Relaxed crystal structures

K5AuAs2 (P63/mmc), relaxed in r2SCAN+rVV10:
{"group": "P6_3/mmc", "cell": {"a": 5.676, "c": 19.185}, "sites": [["K", "2c", "1/3", "2/3", 0.25], ["K", "4e", 0, 0, 0.1482], ["K", "4f", "1/3", "2/3", 0.0494], ["Au", "2d", "1/3", "2/3", 0.75], ["As", "4f", "1/3", "2/3", 0.6207]]}

Na2AuSb (Cmcm), relaxed in r2SCANh:
{"group": "Cmcm", "cell": {"a": 9.257, "b": 7.566, "c": 5.863}, "sites": [["Na", "8g", 0.1778, 0.3379, 0.25], ["Au", "4a", 0, 0, 0], ["Sb", "4c", 0, 0.7053, 0.25]]}

Au3TiTe4 (P-43m), relaxed in r2SCAN+rVV10:
{"group": "P-43m", "cell": {"a": 6.155}, "sites": [["Au", "3c", 0, 0.5, 0.5], ["Ti", "1b", 0.5, 0.5, 0.5], ["Te", "4e", 0.2425, 0.2425, 0.2425]]}
